Relaxed structures: Rb3Li2I5

Films of Rb3Li2I5 with (010) faces were cut to different thicknesses. Each has the bulk's composition, and bare surfaces. Indices refer to the conventional cell of the ordered crystal (Immm). The in-plane lattice was held at the bulk's, and all atoms relaxed.

Rb3Li2I5 (Immm), relaxed in r2SCAN+D3(BJ)-ATM:
{"group": "Immm", "cell": {"a": 4.509, "b": 6.182, "c": 27.097}, "sites": [["I", "2b", 0, 0.5, 0.5], ["I", "4i", 0, 0, 0.3866], ["I", "4j", 0, 0.5, 0.2771], ["Li", "4i", 0, 0, 0.2839], ["Rb", "2d", 0, 0.5, 0], ["Rb", "4i", 0, 0, 0.1151]]}

The (010) surface of Rb3Li2I5 (Immm), 6.1 Å film, relaxed in HSE06:
20
Lattice="27.3075 0 0 0 4.589 0 0 0 16.0415" pbc="T T F"
I 6.214 2.294 6.291
I 21.093 2.294 6.291
I 0 2.294 6.393
I 10.553 0 6.538
I 16.755 0 6.538
Rb 3.079 0 6.619
Rb 24.229 0 6.619
Rb 13.654 2.294 6.613
Li 7.806 0 6.923
Li 19.502 0 6.923
Li 5.848 2.294 9.119
Li 21.459 2.294 9.119
Rb 0 0 9.429
Rb 10.575 2.294 9.423
Rb 16.733 2.294 9.423
I 3.101 2.294 9.503
I 24.207 2.294 9.503
I 13.654 0 9.648
I 7.439 0 9.75
I 19.868 0 9.75

The (010) surface of Rb3Li2I5 (Immm), 6.1 Å film, relaxed in PBEsol:
20
Lattice="27.022 0 0 0 4.4838 0 0 0 16.0415" pbc="T T F"
I 6.109 2.242 6.305
I 20.913 2.242 6.305
I 0 2.242 6.453
I 10.463 0 6.551
I 16.559 0 6.551
Rb 13.511 2.242 6.626
Rb 3.034 0 6.652
Rb 23.988 0 6.652
Li 7.726 0 6.93
Li 19.296 0 6.93
Li 5.785 2.242 9.112
Li 21.237 2.242 9.112
Rb 0 0 9.415
Rb 10.477 2.242 9.389
Rb 16.545 2.242 9.389
I 3.048 2.242 9.49
I 23.974 2.242 9.49
I 13.511 0 9.589
I 7.402 0 9.736
I 19.62 0 9.736

The (010) surface of Rb3Li2I5 (Immm), 6.1 Å film, relaxed in r2SCAN:
20
Lattice="27.3019 0 0 0 4.5592 0 0 0 16.0415" pbc="T T F"
I 6.186 2.279 6.282
I 21.116 2.279 6.282
I 0 2.279 6.399
I 10.56 0 6.524
I 16.742 0 6.524
Rb 3.07 0 6.621
Rb 24.232 0 6.621
Rb 13.651 2.279 6.61
Li 7.806 0 6.91
Li 19.496 0 6.91
Li 5.845 2.279 9.132
Li 21.457 2.279 9.132
Rb 0 0 9.432
Rb 10.581 2.279 9.421
Rb 16.721 2.279 9.421
I 3.091 2.279 9.517
I 24.211 2.279 9.517
I 13.651 0 9.642
I 7.465 0 9.759
I 19.837 0 9.759

The (010) surface of Rb3Li2I5 (Immm), 6.1 Å film, relaxed in r2SCAN+D3(BJ)-ATM:
20
Lattice="27.099 0 0 0 4.5084 0 0 0 16.0415" pbc="T T F"
I 6.135 2.254 6.279
I 20.964 2.254 6.279
I 0 2.254 6.386
I 10.485 0 6.525
I 16.614 0 6.525
Rb 3.045 0 6.609
Rb 24.054 0 6.609
Rb 13.55 2.254 6.61
Li 7.75 0 6.918
Li 19.349 0 6.918
Li 5.8 2.254 9.123
Li 21.299 2.254 9.123
Rb 0 0 9.432
Rb 10.504 2.254 9.432
Rb 16.595 2.254 9.432
I 3.064 2.254 9.516
I 24.035 2.254 9.516
I 13.55 0 9.655
I 7.414 0 9.763
I 19.685 0 9.763

The (010) surface of Rb3Li2I5 (Immm), 9.1 Å film, relaxed in HSE06:
30
Lattice="27.3075 0 0 0 4.589 0 0 0 19.083" pbc="T T F"
I 6.143 2.294 6.174
I 21.165 2.294 6.174
Rb 3.147 0 6.548
I 10.538 0 6.503
I 16.769 0 6.503
Rb 24.16 0 6.548
I 0 2.294 6.495
Rb 13.654 2.294 6.545
Li 7.793 0 6.625
Li 19.515 0 6.625
Rb 0 0 9.541
I 7.392 0 9.541
I 13.654 0 9.541
I 19.915 0 9.541
I 3.161 2.294 9.541
Li 5.891 2.294 9.541
Rb 10.495 2.294 9.541
Rb 16.812 2.294 9.541
Li 21.416 2.294 9.541
I 24.147 2.294 9.541
Rb 3.147 0 12.534
Li 7.793 0 12.458
Li 19.515 0 12.458
Rb 24.16 0 12.534
Rb 13.654 2.294 12.538
I 10.538 0 12.58
I 16.769 0 12.58
I 0 2.294 12.588
I 6.143 2.294 12.909
I 21.165 2.294 12.909

The (010) surface of Rb3Li2I5 (Immm), 9.1 Å film, relaxed in PBEsol:
30
Lattice="27.022 0 0 0 4.4838 0 0 0 19.083" pbc="T T F"
I 6.027 2.242 6.299
I 20.995 2.242 6.299
Rb 3.079 0 6.618
I 10.465 0 6.554
I 16.557 0 6.554
Rb 23.943 0 6.618
I 0 2.242 6.553
Rb 13.511 2.242 6.599
Li 7.729 0 6.687
Li 19.293 0 6.687
Rb 0 0 9.541
I 7.391 0 9.541
I 13.511 0 9.541
I 19.631 0 9.541
I 3.083 2.242 9.541
Li 5.824 2.242 9.541
Rb 10.416 2.242 9.541
Rb 16.606 2.242 9.541
Li 21.198 2.242 9.541
I 23.939 2.242 9.541
Li 7.729 0 12.396
Li 19.293 0 12.396
Rb 3.079 0 12.465
I 10.465 0 12.529
I 16.557 0 12.529
Rb 23.943 0 12.465
I 0 2.242 12.53
Rb 13.511 2.242 12.484
I 6.027 2.242 12.784
I 20.995 2.242 12.784

The (010) surface of Rb3Li2I5 (Immm), 9.1 Å film, relaxed in r2SCAN:
30
Lattice="27.3019 0 0 0 4.5592 0 0 0 19.083" pbc="T T F"
I 6.115 2.279 6.173
I 21.186 2.279 6.173
I 10.552 0 6.498
I 16.75 0 6.498
I 0 2.279 6.497
Rb 13.651 2.279 6.545
Rb 3.128 0 6.553
Li 7.795 0 6.619
Li 19.507 0 6.619
Rb 24.174 0 6.553
Rb 0 0 9.541
I 7.427 0 9.541
I 13.651 0 9.541
I 19.875 0 9.541
I 3.143 2.279 9.541
Li 5.888 2.279 9.541
Rb 10.512 2.279 9.541
Rb 16.789 2.279 9.541
Li 21.414 2.279 9.541
I 24.159 2.279 9.541
Rb 3.128 0 12.53
Li 7.795 0 12.464
Li 19.507 0 12.464
Rb 24.174 0 12.53
Rb 13.651 2.279 12.538
I 10.552 0 12.585
I 16.75 0 12.585
I 0 2.279 12.586
I 6.115 2.279 12.91
I 21.186 2.279 12.91

The (010) surface of Rb3Li2I5 (Immm), 9.1 Å film, relaxed in r2SCAN+D3(BJ)-ATM:
30
Lattice="27.099 0 0 0 4.5084 0 0 0 19.083" pbc="T T F"
I 6.062 2.254 6.189
I 21.037 2.254 6.189
I 10.478 0 6.501
I 16.621 0 6.501
I 0 2.254 6.497
Rb 13.55 2.254 6.544
Rb 3.095 0 6.557
Li 7.738 0 6.636
Li 19.361 0 6.636
Rb 24.004 0 6.557
Rb 0 0 9.541
I 7.389 0 9.541
I 13.55 0 9.541
I 19.71 0 9.541
I 3.111 2.254 9.541
Li 5.841 2.254 9.541
Rb 10.445 2.254 9.541
Rb 16.654 2.254 9.541
Li 21.258 2.254 9.541
I 23.988 2.254 9.541
Li 7.738 0 12.447
Li 19.361 0 12.447
Rb 3.095 0 12.526
Rb 24.004 0 12.526
Rb 13.55 2.254 12.539
I 10.478 0 12.582
I 16.621 0 12.582
I 0 2.254 12.586
I 6.062 2.254 12.894
I 21.037 2.254 12.894

The (010) surface of Rb3Li2I5 (Immm), 12.2 Å film, relaxed in HSE06:
40
Lattice="27.3075 0 0 0 4.589 0 0 0 22.1244" pbc="T T F"
I 6.157 2.294 5.859
I 21.151 2.294 5.859
I 0 2.294 6.325
Rb 3.065 0 6.408
Rb 24.243 0 6.408
Li 7.831 0 6.549
I 10.601 0 6.546
I 16.707 0 6.546
Li 19.476 0 6.549
Rb 13.654 2.294 6.683
Li 5.89 2.294 8.666
Li 21.417 2.294 8.666
I 7.281 0 9.3
I 20.027 0 9.3
Rb 0 0 9.437
I 3.228 2.294 9.355
I 24.08 2.294 9.355
Rb 10.313 2.294 9.564
Rb 16.994 2.294 9.564
I 13.654 0 9.739
I 0 2.294 12.386
Rb 3.341 0 12.561
Rb 23.967 0 12.561
Rb 13.654 2.294 12.688
I 10.426 0 12.769
I 16.881 0 12.769
I 6.373 2.294 12.824
I 20.935 2.294 12.824
Li 7.763 0 13.459
Li 19.544 0 13.459
Rb 0 0 15.442
I 3.053 2.294 15.578
Li 5.822 2.294 15.576
Li 21.485 2.294 15.576
I 24.255 2.294 15.578
Rb 10.589 2.294 15.717
Rb 16.719 2.294 15.717
I 13.654 0 15.799
I 7.497 0 16.265
I 19.811 0 16.265

The (010) surface of Rb3Li2I5 (Immm), 12.2 Å film, relaxed in PBEsol:
40
Lattice="27.022 0 0 0 4.4838 0 0 0 22.1244" pbc="T T F"
I 6.059 2.242 5.987
I 20.963 2.242 5.987
I 0 2.242 6.424
Rb 3.028 0 6.505
Rb 23.994 0 6.505
Li 7.751 0 6.665
I 10.51 0 6.67
I 16.512 0 6.67
Li 19.271 0 6.665
Rb 13.511 2.242 6.804
Li 5.821 2.242 8.783
Li 21.201 2.242 8.783
I 7.252 0 9.408
I 19.77 0 9.408
I 3.153 2.242 9.404
I 23.869 2.242 9.404
Rb 0 0 9.45
Rb 10.235 2.242 9.62
Rb 16.788 2.242 9.62
I 13.511 0 9.775
I 0 2.242 12.35
Rb 3.277 0 12.505
Rb 23.746 0 12.505
I 10.358 0 12.72
I 16.664 0 12.72
I 6.259 2.242 12.716
Rb 13.511 2.242 12.674
I 20.763 2.242 12.716
Li 7.69 0 13.341
Li 19.332 0 13.341
Rb 0 0 15.321
I 3.001 2.242 15.454
Li 5.76 2.242 15.459
Li 21.262 2.242 15.459
I 24.021 2.242 15.454
Rb 10.483 2.242 15.619
Rb 16.539 2.242 15.619
I 13.511 0 15.7
I 7.452 0 16.138
I 19.57 0 16.138

The (010) surface of Rb3Li2I5 (Immm), 12.2 Å film, relaxed in r2SCAN:
40
Lattice="27.3019 0 0 0 4.5592 0 0 0 22.1244" pbc="T T F"
I 6.131 2.279 5.882
I 21.171 2.279 5.882
I 0 2.279 6.341
Rb 3.065 0 6.425
Rb 24.237 0 6.425
I 10.613 0 6.549
I 16.689 0 6.549
Li 7.835 0 6.563
Li 19.466 0 6.563
Rb 13.651 2.279 6.688
Li 5.892 2.279 8.716
Li 21.41 2.279 8.716
I 7.32 0 9.338
I 19.982 0 9.338
Rb 0 0 9.432
I 3.21 2.279 9.381
I 24.092 2.279 9.381
Rb 10.348 2.279 9.575
Rb 16.954 2.279 9.575
I 13.651 0 9.735
I 0 2.279 12.389
Rb 3.303 0 12.549
Rb 23.999 0 12.549
I 10.441 0 12.744
I 16.861 0 12.744
Rb 13.651 2.279 12.693
I 6.331 2.279 12.787
I 20.971 2.279 12.787
Li 7.759 0 13.409
Li 19.543 0 13.409
Rb 0 0 15.436
I 3.038 2.279 15.576
Li 5.815 2.279 15.562
Li 21.486 2.279 15.562
I 24.264 2.279 15.576
Rb 10.586 2.279 15.7
Rb 16.715 2.279 15.7
I 13.651 0 15.783
I 7.52 0 16.242
I 19.782 0 16.242

The (010) surface of Rb3Li2I5 (Immm), 12.2 Å film, relaxed in r2SCAN+D3(BJ)-ATM:
40
Lattice="27.099 0 0 0 4.5084 0 0 0 22.1244" pbc="T T F"
I 6.079 2.254 5.913
I 21.02 2.254 5.913
I 0 2.254 6.348
Rb 3.041 0 6.439
Rb 24.058 0 6.439
Li 7.773 0 6.599
I 10.532 0 6.568
I 16.567 0 6.568
Li 19.326 0 6.599
Rb 13.55 2.254 6.704
Li 5.845 2.254 8.744
Li 21.254 2.254 8.744
Rb 0 0 9.433
I 7.278 0 9.369
I 19.821 0 9.369
I 3.175 2.254 9.395
I 23.924 2.254 9.395
Rb 10.284 2.254 9.592
Rb 16.815 2.254 9.592
I 13.55 0 9.743
I 0 2.254 12.381
Rb 3.266 0 12.532
Rb 23.833 0 12.532
I 10.374 0 12.729
I 16.725 0 12.729
Rb 13.55 2.254 12.692
I 6.271 2.254 12.755
I 20.828 2.254 12.755
Li 7.704 0 13.381
Li 19.395 0 13.381
Rb 0 0 15.42
Li 5.776 2.254 15.525
Li 21.323 2.254 15.525
I 3.018 2.254 15.556
I 24.081 2.254 15.556
Rb 10.509 2.254 15.685
Rb 16.59 2.254 15.685
I 13.55 0 15.776
I 7.471 0 16.212
I 19.628 0 16.212
